Relaxed structures: Fm-3m Ir(111) on Pm-3m RuAl(111)

7 cells of Ir(111) on 3 of RuAl(111), with [12-3] along [1-21]; the film is strained by +1.8% and +1.8% in the plane and −0.7% along its normal. The learned potential PET-MAD placed the film on the substrate, for up to three pairs of terminations. DFT then relaxed up to 6 Å on each side of the interface, with the rest of the substrate held and the rest of the film rigid, and the same atoms of each slab alone.

The interface (Al21Ir42Ru21), relaxed in r2SCAN+rVV10:
84
Lattice="0 7.2962 0 -6.3187 -3.6481 0 0 0 38.4" pbc="T T F"
Al -6.318 1.214 7.339
Al -2.105 1.214 7.339
Al -4.212 4.862 7.339
Ru -4.212 -0.001 8.046
Ru -2.106 3.647 8.046
Ru 0 7.295 8.046
Al -2.106 -1.216 8.954
Al -4.212 2.432 8.954
Al 0 2.432 8.954
Ru -4.213 -2.433 9.812
Ru -2.107 1.215 9.812
Ru -0.001 4.863 9.812
Al -4.213 0 10.649
Al 0 0 10.649
Al -2.107 3.648 10.649
Ru -2.106 -1.216 11.515
Ru -4.212 2.432 11.515
Ru 0 2.432 11.515
Al -4.212 -2.432 12.368
Al -2.106 1.216 12.368
Al 0 4.864 12.368
Ru -4.215 -0.004 13.204
Ru -0.004 0.003 13.202
Ru -2.104 3.65 13.203
Al -2.107 -1.216 14.102
Al -4.214 2.433 14.094
Al -0.001 2.433 14.093
Ru -6.304 1.236 14.994
Ru -2.134 1.219 14.995
Ru -4.202 4.843 14.995
Al -4.211 -0.054 15.667
Al -0.052 0.027 15.661
Al -2.06 3.678 15.663
Ru -0.001 2.43 16.678
Ru -4.222 2.44 16.796
Ru -2.103 6.08 16.801
Al -4.272 -2.125 17.741
Al -1.81 1.117 17.743
Al -0.231 4.654 17.741
Ru -4.137 0.337 18.107
Ru -6.058 3.415 18.1
Ru -2.435 3.539 18.099
Ir -2.109 -1.204 19.724
Ir -2.963 1.467 20.127
Ir -5.689 1.839 20.128
Ir -3.998 4.012 20.125
Ir -4.857 -0.747 20.228
Ir -0.338 0.938 20.225
Ir -1.143 3.481 20.229
Ir -3.601 -1.736 22.309
Ir -1.822 0.346 22.304
Ir -4.495 0.859 22.346
Ir -2.709 2.991 22.349
Ir -5.446 3.472 22.348
Ir -0.91 5.061 22.307
Ir -0.006 2.438 22.417
Ir -5.103 -2.261 24.534
Ir -3.306 -0.173 24.528
Ir -6.019 0.374 24.536
Ir -1.522 1.913 24.536
Ir -4.216 2.441 24.511
Ir -2.404 4.539 24.527
Ir -0.617 6.609 24.528
Ir -2.113 -1.206 26.732
Ir -4.821 -0.685 26.732
Ir -0.307 0.878 26.732
Ir -3.015 1.4 26.732
Ir -5.723 1.921 26.732
Ir -1.21 3.484 26.732
Ir -3.918 4.005 26.732
Ir -3.615 -1.729 28.918
Ir -1.81 0.356 28.918
Ir -4.518 0.877 28.918
Ir -0.004 2.441 28.918
Ir -2.712 2.962 28.918
Ir -5.42 3.483 28.918
Ir -0.907 5.046 28.918
Ir -5.117 -2.25 31.054
Ir -3.312 -0.166 31.054
Ir -6.02 0.355 31.054
Ir -1.507 1.919 31.054
Ir -4.215 2.44 31.054
Ir -2.409 4.525 31.054
Ir -0.604 6.609 31.054

The strained slab of Fm-3m Ir(111) alone (Ir42), relaxed in r2SCAN+rVV10:
42
Lattice="0 7.2962 0 -6.3187 -3.6481 0 0 0 24" pbc="T T F"
Ir -2.109 -1.214 6.579
Ir -4.817 -0.693 6.579
Ir -0.303 0.871 6.579
Ir -3.011 1.392 6.579
Ir -5.719 1.913 6.579
Ir -1.206 3.477 6.579
Ir -3.914 3.998 6.579
Ir -3.612 -1.732 8.718
Ir -1.807 0.352 8.718
Ir -4.515 0.873 8.718
Ir -0.001 2.437 8.718
Ir -2.709 2.958 8.718
Ir -5.417 3.479 8.718
Ir -0.904 5.043 8.718
Ir -5.113 -2.256 10.902
Ir -3.308 -0.171 10.902
Ir -6.016 0.35 10.902
Ir -1.502 1.913 10.902
Ir -4.21 2.434 10.902
Ir -2.405 4.519 10.902
Ir -0.6 6.604 10.902
Ir -2.111 -1.21 13.111
Ir -4.819 -0.689 13.111
Ir -0.305 0.874 13.111
Ir -3.013 1.395 13.111
Ir -5.721 1.917 13.111
Ir -1.208 3.48 13.111
Ir -3.916 4.001 13.111
Ir -3.613 -1.733 15.296
Ir -1.807 0.352 15.296
Ir -4.515 0.873 15.296
Ir -0.002 2.437 15.296
Ir -2.71 2.958 15.296
Ir -5.418 3.479 15.296
Ir -0.905 5.042 15.296
Ir -5.115 -2.255 17.432
Ir -3.31 -0.17 17.432
Ir -6.018 0.351 17.432
Ir -1.505 1.915 17.432
Ir -4.213 2.436 17.432
Ir -2.407 4.52 17.432
Ir -0.602 6.605 17.432
